Relaxed crystal structures

Cu2Al2Te3Se (C2), relaxed in HSE06:
{"group": "C2", "cell": {"a": 13.121, "b": 5.97, "c": 5.963, "beta": 116.42}, "sites": [["Cu", "4c", 0.8804, 0.738, 0.6431], ["Al", "4c", 0.8795, 0.2634, 0.1176], ["Se", "2a", 0, 0.4958, 0], ["Te", "2b", 0, 0.002, 0.5], ["Te", "4c", 0.2498, 0.0029, 0.2546]]}

CuBe2AlTe3Se (P1), relaxed in HSE06:
{"group": "P1", "cell": {"a": 5.74, "b": 5.731, "c": 6.96, "alpha": 65.87, "beta": 65.78, "gamma": 89.68}, "sites": [["Be", "1a", 0.006, 0.006, 0.012], ["Be", "1a", 0.7658, 0.2376, 0.4911], ["Cu", "1a", 0.4778, 0.4778, 0.0132], ["Al", "1a", 0.2398, 0.763, 0.492], ["Se", "1a", 0.098, 0.1204, 0.2513], ["Te", "1a", 0.6511, 0.6249, 0.2441], ["Te", "1a", 0.3756, 0.8935, 0.7551], ["Te", "1a", 0.8693, 0.3476, 0.755]]}

CuBe4Te3SeI (P1), relaxed in HSE06:
{"group": "P1", "cell": {"a": 6.848, "b": 6.896, "c": 5.637, "alpha": 66.12, "beta": 66.08, "gamma": 80.55}, "sites": [["Cu", "1a", 0, 0, 0], ["Be", "1a", 0.2251, 0.4294, 0.2118], ["Be", "1a", 0.4279, 0.7703, 0.4166], ["Be", "1a", 0.6224, 0.2275, 0.5609], ["Be", "1a", 0.7988, 0.5993, 0.8271], ["Se", "1a", 0.5157, 0.5054, 0.252], ["I", "1a", 0.3322, 0.1099, 0.06], ["Te", "1a", 0.7009, 0.9005, 0.48], ["Te", "1a", 0.9097, 0.3228, 0.6353], ["Te", "1a", 0.1211, 0.6878, 0.8453]]}

Cu2MgBeAl2Te4Se2 (P2), relaxed in HSE06:
{"group": "P2", "cell": {"a": 6.013, "b": 5.869, "c": 9.178, "beta": 109.31}, "sites": [["Be", "1a", 0, 0.029, 0], ["Mg", "1c", 0.5, 0.4719, 0], ["Cu", "2e", 0.6463, 0.016, 0.3245], ["Al", "2e", 0.1644, 0.4997, 0.321], ["Se", "2e", 0.3, 0.2358, 0.1622], ["Te", "2e", 0.8406, 0.7833, 0.158], ["Te", "1b", 0, 0.2513, 0.5], ["Te", "1d", 0.5, 0.7529, 0.5]]}

Sr4Cu2MgTe2Se2F4 (P-4m2), relaxed in HSE06:
{"group": "P-4m2", "cell": {"a": 4.152, "c": 18.696}, "sites": [["Cu", "1a", 0, 0, 0], ["Cu", "1b", 0.5, 0.5, 0], ["Mg", "1d", 0, 0, 0.5], ["Te", "2g", 0, 0.5, 0.0893], ["Sr", "2g", 0, 0.5, 0.819], ["Sr", "2g", 0, 0.5, 0.3291], ["Se", "2g", 0, 0.5, 0.5857], ["F", "2e", 0, 0, 0.2559], ["F", "2f", 0.5, 0.5, 0.2546]]}

BaSrCu2TeSeF2 (P4/nmm), relaxed in HSE06:
{"group": "P4/nmm", "origin": 2, "cell": {"a": 4.244, "c": 18.506}, "sites": [["Cu", "2a", 0.75, 0.25, 0], ["Cu", "2b", 0.75, 0.25, 0.5], ["Te", "2c", 0.25, 0.25, 0.0881], ["Sr", "2c", 0.25, 0.25, 0.8213], ["F", "4f", 0.75, 0.25, 0.2525], ["Ba", "2c", 0.25, 0.25, 0.3363], ["Se", "2c", 0.25, 0.25, 0.5763]]}

Cu2Al2Te3Se (P2221), relaxed in HSE06:
{"group": "P222_1", "cell": {"a": 11.916, "b": 5.965, "c": 11.771}, "sites": [["Cu", "4e", 0.8814, 0.2404, 0.1183], ["Cu", "4e", 0.3813, 0.2666, 0.1317], ["Al", "4e", 0.1216, 0.7648, 0.1192], ["Al", "4e", 0.6207, 0.7431, 0.1308], ["Se", "2a", 0.0035, 0, 0], ["Se", "2d", 0.5, 0.5123, 0.25], ["Te", "2a", 0.4958, 0, 0], ["Te", "2b", 0.2509, 0.5, 0], ["Te", "2b", 0.7503, 0.5, 0], ["Te", "2c", 0, 0.5035, 0.25], ["Te", "4e", 0.25, 0.0097, 0.2505]]}
